Relaxed structures from a DFT study of Ge on Zn's site in ZnS (F-43m)

They can include metastable forms and reference structures, such as a clean host or a free molecule. Learned potentials proposed many of the starting structures, and made any amorphous part.

A periodic cell (GeS128Zn127, charge +2), relaxed in DD-r2SCAN (18.4% exact exchange):
256
Lattice="-10.7866 10.7866 10.7866 10.7866 -10.7866 10.7866 10.7866 10.7866 -10.7866" pbc="T T T"
S 9.492 9.492 -9.493
Zn 10.863 8.036 -8.037
Zn 8.036 10.863 -8.037
S 9.435 6.758 -6.758
S 6.757 9.435 -6.758
Zn 5.397 5.398 -5.398
Zn 10.787 5.391 -5.392
Zn 8.092 8.092 -5.378
Zn 5.391 10.787 -5.392
S 9.434 4.05 -4.05
S 4.05 9.434 -4.05
S 4.045 4.046 -4.046
S 14.834 4.044 -4.044
S 6.743 6.743 -4.048
S 12.13 6.74 -4.043
S 9.436 9.436 -4.035
S 6.739 12.131 -4.043
S 4.043 14.834 -4.044
Zn 5.421 2.714 -2.714
Zn 10.785 2.7 -2.701
Zn 16.164 2.694 -2.694
Zn 2.714 5.421 -2.714
Zn 8.093 5.397 -2.696
Zn 13.482 5.389 -2.694
Zn 5.397 8.093 -2.696
Zn 10.788 8.086 -2.684
Zn 2.7 10.785 -2.701
Zn 8.086 10.789 -2.684
Zn 5.389 13.482 -2.694
Zn 2.694 16.165 -2.694
S 9.44 1.35 -1.35
S 14.821 1.35 -1.351
S 12.131 4.046 -1.351
S 1.35 9.441 -1.35
S 4.046 12.132 -1.351
S 1.35 14.822 -1.351
S 4.064 1.347 -1.347
S 6.743 4.047 -1.344
S 1.346 4.065 -1.347
S 4.046 6.744 -1.344
S 9.436 6.741 -1.345
S 6.74 9.436 -1.345
Zn 2.75 2.75 -0.077
Ge -0.001 0 0
Zn 5.437 0 0
Zn 10.786 0 0
Zn 16.135 0 0
Zn 8.103 2.7 -0.002
Zn 13.469 2.7 0.002
Zn 0 5.437 0
Zn 5.395 5.395 -0.001
Zn 10.786 5.393 0
Zn 2.7 8.103 -0.002
Zn 8.086 8.086 0.001
Zn 0 10.787 0
Zn 5.393 10.787 0
Zn 2.7 13.47 0.002
Zn 0 16.136 0
S 9.44 -1.35 1.35
S 4.064 -1.347 1.346
S 1.294 1.294 1.294
S 17.508 1.347 1.346
S 12.132 1.35 1.35
S 14.829 4.047 1.344
S -1.347 4.065 1.346
S 12.137 6.741 1.345
S -1.351 9.441 1.35
S 9.436 9.437 1.345
S 1.35 12.132 1.35
S 6.74 12.137 1.345
S 4.047 14.83 1.344
S 1.346 17.508 1.347
S 14.821 -1.35 1.35
S 6.751 1.35 1.35
S 4.028 4.029 1.351
S 9.441 4.046 1.35
S 6.736 6.736 1.352
S 1.35 6.751 1.35
S 4.046 9.441 1.35
S -1.351 14.822 1.35
Zn 5.421 -2.714 2.714
Zn 10.785 -2.7 2.7
Zn 16.164 -2.694 2.694
Zn 2.75 -0.077 2.75
Zn 8.103 -0.002 2.7
Zn 13.469 0.002 2.7
Zn 5.408 2.694 2.694
Zn 10.788 2.7 2.7
Zn 16.151 2.714 2.714
Zn -0.077 2.75 2.75
Zn -2.715 5.421 2.714
Zn 2.694 5.408 2.694
Zn 8.091 5.389 2.693
Zn 13.479 5.397 2.695
Zn -0.002 8.103 2.7
Zn 5.389 8.091 2.693
Zn 10.784 8.086 2.683
Zn -2.701 10.785 2.7
Zn 2.7 10.788 2.7
Zn 8.086 10.785 2.683
Zn 0.001 13.47 2.7
Zn 5.397 13.48 2.695
Zn -2.695 16.165 2.694
Zn 2.714 16.152 2.714
S 9.434 -4.05 4.05
S 4.045 -4.046 4.045
S 14.834 -4.043 4.043
S 12.131 -1.35 4.046
S 6.743 -1.344 4.047
S 14.829 1.344 4.047
S 4.028 1.352 4.028
S 9.441 1.35 4.046
S -4.046 4.046 4.045
S 1.351 4.029 4.028
S 6.739 4.043 4.043
S 12.138 4.05 4.05
S -1.345 6.744 4.047
S 4.043 6.739 4.043
S 9.442 6.74 4.043
S -4.051 9.434 4.05
S 1.35 9.441 4.046
S 6.739 9.442 4.043
S -1.351 12.132 4.046
S 4.05 12.139 4.05
S -4.044 14.834 4.043
S 1.344 14.83 4.047
S 1.346 -1.347 4.065
S -1.347 1.347 4.065
Zn 5.397 -5.398 5.397
Zn 10.787 -5.391 5.391
Zn 2.714 -2.714 5.421
Zn 8.093 -2.696 5.397
Zn 13.482 -2.693 5.389
Zn 0 0 5.437
Zn 5.395 0 5.395
Zn 10.786 0 5.393
Zn -2.715 2.714 5.421
Zn 2.694 2.694 5.408
Zn 8.091 2.693 5.389
Zn 13.479 2.696 5.397
Zn -5.398 5.398 5.397
Zn -0.001 5.395 5.395
Zn 5.389 5.389 5.389
Zn 10.786 5.391 5.391
Zn -2.696 8.093 5.397
Zn 2.693 8.091 5.389
Zn 8.072 8.073 5.365
Zn -5.392 10.787 5.391
Zn 0 10.787 5.393
Zn 5.391 10.786 5.391
Zn -2.694 13.482 5.389
Zn 2.695 13.48 5.397
S 6.743 -4.048 6.743
S 12.13 -4.043 6.74
S 4.046 -1.344 6.743
S 9.436 -1.345 6.74
S 12.136 1.345 6.74
S 6.736 1.352 6.736
S -1.345 4.047 6.743
S 4.043 4.043 6.739
S 9.442 4.043 6.74
S -4.048 6.743 6.743
S 1.352 6.736 6.736
S 6.741 6.741 6.741
S -1.346 9.436 6.74
S 4.043 9.442 6.74
S 9.439 9.44 6.722
S -4.044 12.131 6.74
S 1.345 12.137 6.74
S 9.435 -6.758 6.758
S 1.35 1.35 6.751
S 12.138 6.758 6.758
S -6.758 9.435 6.758
S 6.758 12.138 6.758
Zn 10.863 -8.036 8.036
Zn 10.709 8.036 8.036
Zn 8.036 10.71 8.036
Zn -8.037 10.863 8.036
Zn 8.092 -5.378 8.092
Zn 5.397 -2.696 8.093
Zn 10.788 -2.683 8.086
Zn 2.7 -0.002 8.103
Zn 8.086 0.001 8.086
Zn -0.002 2.7 8.103
Zn 5.389 2.693 8.091
Zn 10.784 2.683 8.086
Zn -2.696 5.397 8.093
Zn 2.693 5.389 8.091
Zn 8.072 5.365 8.072
Zn -5.379 8.092 8.092
Zn 0.001 8.086 8.086
Zn 5.365 8.073 8.072
Zn -2.684 10.789 8.086
Zn 2.683 10.785 8.086
S 6.758 -6.758 9.435
S 4.05 -4.05 9.434
S 9.436 -4.035 9.436
S 1.35 -1.35 9.441
S 6.74 -1.345 9.436
S 9.436 1.346 9.436
S -1.351 1.35 9.441
S 4.046 1.35 9.441
S 1.35 4.046 9.441
S 6.739 4.043 9.442
S -4.051 4.05 9.434
S -1.346 6.741 9.436
S 4.043 6.74 9.442
S 9.439 6.722 9.44
S -6.758 6.758 9.435
S -4.036 9.436 9.436
S 1.345 9.437 9.436
S 6.721 9.44 9.44
S 9.492 -9.492 9.492
S -9.493 9.492 9.492
Zn 8.036 8.036 10.71
Zn 5.391 -5.392 10.787
Zn 2.7 -2.7 10.785
Zn 8.086 -2.683 10.788
Zn 0 0 10.786
Zn 5.393 0 10.786
Zn -2.701 2.7 10.785
Zn 2.7 2.7 10.788
Zn 8.086 2.683 10.785
Zn -5.392 5.391 10.787
Zn 0 5.393 10.786
Zn 5.391 5.392 10.786
Zn -2.684 8.086 10.788
Zn 2.683 8.086 10.785
Zn 8.036 -8.037 10.863
Zn -8.037 8.036 10.863
S 6.739 -4.043 12.131
S 4.046 -1.35 12.132
S 6.74 1.345 12.137
S 1.35 1.35 12.132
S -1.351 4.046 12.132
S 4.05 4.05 12.139
S -4.044 6.74 12.131
S 1.345 6.741 12.137
S 6.758 6.758 12.138
Zn 5.389 -2.693 13.482
Zn 2.7 0.002 13.47
Zn 0.001 2.7 13.47
Zn 5.397 2.696 13.48
Zn -2.694 5.39 13.482
Zn 2.695 5.397 13.48
S 4.043 -4.044 14.834
S 1.35 -1.35 14.822
S 4.046 1.344 14.83
S -1.351 1.35 14.822
S -4.044 4.044 14.834
S 1.344 4.047 14.83
Zn 0 0 16.136
Zn 2.694 -2.694 16.165
Zn -2.695 2.694 16.165
Zn 2.714 2.714 16.152
S 1.346 1.347 17.508

A periodic cell (GeS128Zn127, charge +1, net moment 1 μB), relaxed in DD-r2SCAN (18.4% exact exchange):
256
Lattice="-10.7866 10.7866 10.7866 10.7866 -10.7866 10.7866 10.7866 10.7866 -10.7866" pbc="T T T"
S 9.397 9.397 -9.398
Zn 10.819 8.045 -8.045
Zn 8.044 10.82 -8.045
S 9.431 6.735 -6.734
S 6.734 9.432 -6.734
Zn 5.393 5.394 -5.394
Zn 10.787 5.384 -5.384
Zn 8.087 8.088 -5.381
Zn 5.383 10.788 -5.384
S 4.043 4.044 -4.044
S 9.435 4.042 -4.042
S 14.828 4.047 -4.047
S 6.739 6.74 -4.042
S 12.131 6.741 -4.044
S 4.041 9.436 -4.042
S 9.436 9.437 -4.041
S 6.74 12.133 -4.044
S 4.046 14.829 -4.047
Zn 5.406 2.705 -2.705
Zn 10.786 2.695 -2.695
Zn 16.167 2.699 -2.698
Zn 2.704 5.407 -2.705
Zn 8.091 5.394 -2.695
Zn 13.48 5.393 -2.694
Zn 5.393 8.092 -2.695
Zn 10.786 8.088 -2.691
Zn 2.694 10.787 -2.695
Zn 8.087 10.787 -2.691
Zn 5.391 13.481 -2.694
Zn 2.697 16.168 -2.698
S 4.052 1.348 -1.348
S 9.437 1.348 -1.348
S 14.827 1.35 -1.349
S 6.742 4.046 -1.346
S 12.133 4.045 -1.348
S 1.347 4.053 -1.348
S 4.045 6.743 -1.346
S 9.437 6.741 -1.347
S 1.347 9.438 -1.347
S 6.74 9.438 -1.347
S 4.044 12.134 -1.348
S 1.348 14.828 -1.349
Ge -0.001 0.001 0
Zn 5.412 0 0
Zn 10.785 0 0
Zn 16.159 0 0
Zn 2.741 2.742 -0.033
Zn 8.095 2.698 -0.001
Zn 13.476 2.698 0.001
Zn -0.001 5.413 0
Zn 5.402 5.403 -0.001
Zn 10.785 5.393 0
Zn 2.697 8.096 0
Zn 8.09 8.091 0
Zn -0.001 10.787 0
Zn 5.392 10.787 0
Zn 2.697 13.478 0.001
Zn -0.001 16.16 0
S 4.052 -1.348 1.348
S 9.437 -1.348 1.348
S 14.827 -1.35 1.35
S 6.744 1.35 1.35
S 12.134 1.348 1.348
S 17.519 1.348 1.348
S 9.438 4.045 1.349
S 14.829 4.046 1.346
S -1.349 4.053 1.348
S 1.348 6.745 1.35
S 12.134 6.741 1.347
S -1.349 9.439 1.348
S 4.044 9.439 1.349
S 9.438 9.439 1.348
S 1.347 12.135 1.348
S 6.74 12.135 1.348
S -1.351 14.828 1.35
S 4.044 14.831 1.346
S 1.347 17.52 1.348
S 1.389 1.39 1.39
S 4.051 4.052 1.355
S 6.743 6.744 1.351
Zn 5.406 -2.705 2.705
Zn 10.786 -2.695 2.695
Zn 16.167 -2.699 2.699
Zn 2.741 -0.033 2.742
Zn 8.095 -0.001 2.698
Zn 13.476 0.001 2.698
Zn -0.034 2.741 2.742
Zn 5.404 2.699 2.699
Zn 10.785 2.695 2.695
Zn 16.165 2.705 2.705
Zn -2.706 5.407 2.705
Zn 2.698 5.405 2.699
Zn 8.091 5.393 2.695
Zn 13.48 5.394 2.695
Zn -0.002 8.096 2.698
Zn 5.392 8.092 2.695
Zn 10.785 8.089 2.691
Zn -2.696 10.787 2.696
Zn 2.694 10.786 2.695
Zn 8.087 10.786 2.691
Zn 0 13.478 2.698
Zn 5.393 13.481 2.695
Zn -2.7 16.168 2.699
Zn 2.704 16.166 2.705
S 4.043 -4.044 4.044
S 9.435 -4.042 4.043
S 14.828 -4.047 4.047
S 6.742 -1.346 4.046
S 12.133 -1.349 4.045
S 9.438 1.349 4.045
S 14.829 1.346 4.046
S -4.045 4.044 4.044
S 6.743 4.047 4.047
S 12.136 4.042 4.043
S -1.347 6.743 4.046
S 4.046 6.744 4.047
S 9.44 6.741 4.044
S -4.044 9.436 4.043
S 1.348 9.439 4.045
S 6.74 9.441 4.044
S -1.35 12.134 4.046
S 4.041 12.137 4.043
S -4.048 14.829 4.047
S 1.345 14.831 4.046
S 1.347 -1.348 4.053
S -1.349 1.348 4.053
S 4.051 1.355 4.053
S 1.354 4.052 4.053
Zn 5.393 -5.394 5.394
Zn 10.787 -5.384 5.384
Zn 2.704 -2.705 5.408
Zn 8.091 -2.695 5.394
Zn 13.48 -2.695 5.393
Zn -0.001 0 5.414
Zn 5.402 -0.002 5.403
Zn 10.786 0 5.394
Zn -2.706 2.705 5.408
Zn 2.698 2.699 5.406
Zn 8.091 2.695 5.393
Zn 13.48 2.695 5.394
Zn -5.395 5.394 5.394
Zn -0.003 5.403 5.403
Zn 5.392 5.393 5.393
Zn 10.784 5.384 5.384
Zn -2.696 8.092 5.394
Zn 2.693 8.092 5.393
Zn 8.081 8.082 5.379
Zn -5.385 10.788 5.384
Zn -0.001 10.787 5.394
Zn 5.383 10.785 5.384
Zn -2.696 13.481 5.393
Zn 2.694 13.481 5.394
S 9.431 -6.735 6.735
S 6.738 -4.042 6.74
S 12.132 -4.044 6.741
S 4.044 -1.346 6.743
S 9.437 -1.347 6.742
S 1.348 1.349 6.745
S 12.134 1.347 6.742
S 6.743 1.351 6.745
S -1.347 4.046 6.743
S 4.046 4.047 6.745
S 9.44 4.044 6.741
S -4.044 6.74 6.74
S 1.35 6.744 6.745
S 6.742 6.743 6.743
S 12.14 6.735 6.735
S -6.736 9.432 6.735
S -1.348 9.438 6.742
S 4.043 9.441 6.741
S 9.437 9.438 6.734
S -4.045 12.133 6.741
S 1.346 12.135 6.742
S 6.733 12.141 6.735
Zn 10.819 -8.045 8.045
Zn 10.752 8.045 8.045
Zn -8.046 10.82 8.046
Zn 8.044 10.753 8.045
Zn 8.087 -5.381 8.088
Zn 5.393 -2.695 8.092
Zn 10.786 -2.691 8.089
Zn 2.697 -0.001 8.096
Zn 8.09 0 8.092
Zn -0.002 2.698 8.096
Zn 5.391 2.694 8.092
Zn 10.785 2.691 8.089
Zn -2.696 5.394 8.092
Zn 2.693 5.393 8.092
Zn 8.081 5.379 8.082
Zn -5.382 8.088 8.088
Zn -0.001 8.091 8.092
Zn 5.378 8.082 8.082
Zn -2.692 10.787 8.089
Zn 2.69 10.786 8.089
S 9.396 -9.397 9.397
S 6.733 -6.734 9.432
S 4.041 -4.042 9.436
S 9.436 -4.042 9.437
S 1.347 -1.348 9.439
S 6.74 -1.347 9.438
S -1.349 1.348 9.439
S 4.044 1.349 9.44
S 9.438 1.348 9.439
S -4.043 4.042 9.436
S 1.348 4.045 9.44
S 6.74 4.044 9.441
S -6.736 6.735 9.432
S -1.348 6.741 9.438
S 4.043 6.741 9.441
S 9.437 6.733 9.439
S -9.399 9.397 9.398
S -4.043 9.437 9.437
S 1.347 9.439 9.439
S 6.732 9.439 9.439
Zn 8.044 -8.045 10.82
Zn 5.383 -5.384 10.788
Zn 2.694 -2.695 10.787
Zn 8.087 -2.691 10.788
Zn -0.001 0 10.787
Zn 5.392 0 10.787
Zn -2.696 2.695 10.787
Zn 2.694 2.695 10.787
Zn 8.087 2.691 10.786
Zn -5.385 5.384 10.788
Zn -0.001 5.393 10.787
Zn 5.383 5.384 10.785
Zn -8.046 8.045 10.82
Zn 8.044 8.045 10.753
Zn -2.692 8.089 10.788
Zn 2.69 8.089 10.786
S 6.74 -4.044 12.133
S 4.044 -1.349 12.134
S 1.347 1.348 12.135
S 6.74 1.347 12.136
S -1.35 4.045 12.134
S 4.041 4.042 12.138
S -4.045 6.741 12.133
S 1.346 6.741 12.136
S 6.733 6.734 12.142
Zn 5.391 -2.695 13.482
Zn 2.697 0.001 13.478
Zn -0.001 2.698 13.478
Zn 5.393 2.695 13.482
Zn -2.696 5.393 13.482
Zn 2.694 5.394 13.481
S 4.046 -4.047 14.829
S 1.348 -1.349 14.829
S -1.351 1.349 14.829
S 4.044 1.346 14.831
S -4.048 4.047 14.829
S 1.345 4.045 14.831
Zn 2.697 -2.698 16.168
Zn -0.001 0 16.16
Zn -2.7 2.699 16.168
Zn 2.704 2.705 16.166
S 1.347 1.348 17.52

A periodic cell (GeS128Zn127), relaxed in DD-r2SCAN (18.4% exact exchange):
256
Lattice="-10.7866 10.7866 10.7866 10.7866 -10.7866 10.7866 10.7866 10.7866 -10.7866" pbc="T T T"
Ge 8.09 10.787 -8.092
S 9.44 6.74 -6.739
S 6.61 9.308 -6.61
Zn 5.387 5.386 -5.387
Zn 10.788 5.389 -5.391
Zn 8.09 8.043 -5.346
Zn 5.346 10.787 -5.346
S 9.437 4.043 -4.044
S 6.732 6.707 -4.01
S 12.133 6.743 -4.046
S 4.01 9.429 -4.01
S 9.44 9.436 -4.043
S 6.739 12.137 -4.043
S 4.046 14.83 -4.046
Zn 5.395 2.695 -2.695
Zn 16.173 2.703 -2.704
Zn 2.694 5.391 -2.694
Zn 8.092 5.373 -2.676
Zn 13.481 5.395 -2.698
Zn 5.387 8.084 -2.689
Zn 10.788 8.088 -2.692
Zn 2.676 10.79 -2.676
Zn 8.089 10.787 -2.698
Zn 5.391 13.485 -2.692
Zn 2.698 16.178 -2.698
S 12.127 4.05 -1.353
S 6.74 9.438 -1.351
S 1.353 14.824 -1.353
S 4.046 1.348 -1.349
S 9.438 1.346 -1.347
S 1.346 4.043 -1.346
S 6.74 4.032 -1.335
S 4.039 6.737 -1.341
S 9.437 6.741 -1.346
S 1.335 9.437 -1.335
S 4.044 12.135 -1.346
Zn 5.391 -0.001 0.001
Zn 10.788 0.001 0.001
Zn 2.7 2.698 -0.001
Zn 8.092 2.689 0.008
Zn 13.475 2.703 -0.006
Zn 0.001 5.397 -0.001
Zn 5.394 5.392 0.002
Zn 10.784 5.395 0.002
Zn 2.695 8.092 0.002
Zn 8.089 8.091 -0.002
Zn -0.009 10.789 0.008
Zn 5.393 10.786 -0.002
Zn 2.697 13.481 0.002
Zn 0.005 16.172 -0.006
S 17.394 1.481 1.217
S -1.216 20.091 1.216
S 4.041 -1.349 1.348
S 12.137 1.349 1.348
S 1.348 1.35 1.346
S -1.347 4.046 1.346
S 4.046 4.046 1.349
S 14.796 4.08 1.339
S 1.348 6.743 1.349
S 6.743 6.743 1.348
S 12.121 6.755 1.348
S 4.045 9.44 1.348
S 9.434 9.442 1.346
S 6.744 12.131 1.346
S -1.348 14.834 1.348
S 4.057 14.819 1.348
S 1.383 17.493 1.339
S 9.44 -1.345 1.352
S 6.738 1.345 1.352
S 9.438 4.044 1.35
S -1.352 9.436 1.352
S 1.347 12.136 1.35
Zn 5.391 -2.696 2.696
Zn 10.788 -2.696 2.697
Zn 2.695 0 2.697
Zn 8.089 0 2.697
Zn 13.484 0 2.697
Zn 0.046 2.743 2.697
Zn 5.391 2.696 2.697
Zn 10.788 2.696 2.696
Zn 16.132 2.744 2.697
Zn -2.697 5.392 2.697
Zn 2.716 5.414 2.694
Zn 8.089 5.393 2.697
Zn 13.462 5.414 2.7
Zn -0.001 8.088 2.697
Zn 5.401 8.098 2.695
Zn 10.778 8.098 2.699
Zn -2.697 10.787 2.697
Zn 2.696 10.787 2.697
Zn 8.089 10.787 2.697
Zn -0.001 13.485 2.696
Zn 5.401 13.475 2.699
Zn -2.697 16.181 2.697
Zn 2.717 16.159 2.7
Zn 0.047 18.829 2.697
S 4.046 -4.046 4.045
S 9.438 -4.044 4.043
S 1.349 -1.351 4.048
S 6.738 -1.345 4.042
S 12.137 -1.349 4.046
S 4.041 1.349 4.046
S 9.44 1.345 4.042
S 14.83 1.351 4.048
S -4.048 4.046 4.048
S 6.74 4.044 4.043
S 12.132 4.046 4.045
S -1.348 6.739 4.046
S 9.436 6.743 4.046
S 4.057 6.754 4.046
S -4.042 9.436 4.042
S 1.347 9.437 4.043
S 6.744 9.442 4.048
S -1.352 12.137 4.042
S 4.046 12.133 4.046
S 9.434 12.132 4.048
S -4.046 14.834 4.046
S 1.348 14.83 4.045
S 1.382 4.08 4.054
S -1.218 1.48 4.178
Zn 5.395 -5.392 5.391
Zn 2.7 -2.698 5.395
Zn 8.092 -2.689 5.386
Zn 13.475 -2.703 5.399
Zn 0.046 0 5.441
Zn 5.391 0 5.393
Zn 10.788 -0.001 5.393
Zn -2.698 2.744 5.441
Zn 2.704 2.702 5.399
Zn 8.087 2.688 5.385
Zn 13.479 2.698 5.395
Zn -5.396 5.397 5.395
Zn 0.005 5.401 5.399
Zn 5.395 5.395 5.392
Zn 10.784 5.392 5.391
Zn -2.697 8.088 5.393
Zn 2.697 8.092 5.392
Zn 8.09 8.091 5.396
Zn -5.386 10.789 5.385
Zn -0.009 10.784 5.385
Zn 5.393 10.787 5.396
Zn -2.698 13.485 5.393
Zn 2.695 13.481 5.391
S 9.437 -6.741 6.74
S 6.74 -4.032 6.729
S 12.127 -4.05 6.747
S 4.046 -1.348 6.743
S 9.438 -1.347 6.741
S 6.74 1.346 6.741
S 12.132 1.348 6.743
S 4.052 4.05 6.747
S 9.439 4.032 6.729
S -4.045 6.743 6.743
S 1.353 6.749 6.747
S 6.741 6.741 6.74
S 12.139 6.737 6.734
S -6.729 9.437 6.729
S -1.351 9.438 6.741
S 4.044 9.439 6.74
S 9.438 9.438 6.745
S -4.044 12.136 6.741
S 1.335 12.136 6.729
S 6.74 12.136 6.745
S -6.747 14.824 6.747
S 4.039 14.837 6.734
S 1.383 1.357 6.777
S -1.34 4.08 6.777
Zn 10.787 -8.089 8.087
Zn 8.093 -5.373 8.07
Zn 5.395 -2.695 8.089
Zn 10.784 -2.695 8.092
Zn 2.717 -0.003 8.111
Zn 8.089 0 8.09
Zn 0.005 2.702 8.098
Zn 5.395 2.695 8.092
Zn 10.784 2.694 8.089
Zn -2.7 5.414 8.111
Zn 2.698 5.395 8.092
Zn 8.086 5.372 8.069
Zn -5.392 8.092 8.089
Zn -0.003 8.092 8.092
Zn 5.391 8.088 8.086
Zn 10.792 8.084 8.083
Zn -8.07 10.79 8.07
Zn -2.697 10.787 8.09
Zn 2.675 10.783 8.07
Zn 8.089 10.787 8.092
Zn -0.003 13.481 8.089
S 9.44 -9.436 9.438
S 6.732 -6.707 9.404
S 4.039 -4.037 9.434
S 9.437 -4.043 9.438
S 1.348 -1.348 9.44
S 6.743 -1.349 9.44
S -1.348 1.349 9.436
S 9.436 1.349 9.44
S -4.045 4.046 9.44
S 1.353 4.05 9.446
S 6.741 4.043 9.438
S -6.735 6.737 9.433
S 4.046 6.743 9.44
S 9.447 6.706 9.403
S -9.404 9.429 9.403
S -4.046 9.44 9.44
S 1.346 9.439 9.438
S 6.739 9.436 9.438
S 4.009 12.144 9.403
S 4.057 1.349 9.451
S -1.348 6.754 9.451
Zn 8.089 -8.043 10.74
Zn 8.089 8.043 10.74
Zn -10.74 10.786 10.74
Zn 5.346 10.787 10.74
Zn 5.387 -5.386 10.781
Zn 2.695 -2.695 10.789
Zn 8.089 -2.699 10.788
Zn -0.001 0.001 10.785
Zn 5.401 -0.002 10.795
Zn -2.697 2.696 10.785
Zn 2.697 2.695 10.789
Zn 8.09 2.699 10.788
Zn -5.392 5.392 10.789
Zn -0.002 5.395 10.789
Zn 5.391 5.389 10.785
Zn -8.083 8.084 10.781
Zn -2.7 8.098 10.795
Zn 2.692 8.088 10.785
S 6.74 -4.048 12.135
S 4.045 -1.349 12.137
S 1.347 1.347 12.135
S 6.744 1.351 12.139
S -1.351 4.044 12.135
S 4.044 4.043 12.136
S -4.046 6.743 12.137
S 1.346 6.741 12.136
S 6.739 6.741 12.133
S 4.043 9.436 12.133
Zn 5.393 -2.699 13.483
Zn 2.696 0 13.484
Zn -0.009 2.689 13.481
Zn 5.393 2.699 13.484
Zn -2.697 5.393 13.484
Zn 2.676 5.373 13.48
Zn 5.346 8.044 13.483
S 4.044 -4.043 14.832
S 1.347 -1.346 14.833
S 4.045 1.349 14.83
S -4.044 4.044 14.833
S 1.335 4.032 14.833
S 4.01 6.707 14.841
Zn 2.697 -2.695 16.178
Zn -0.001 -0.001 16.182
Zn -2.698 2.696 16.182
Zn 2.695 2.695 16.178
Zn -0.003 5.392 16.178
S 1.348 1.348 17.527
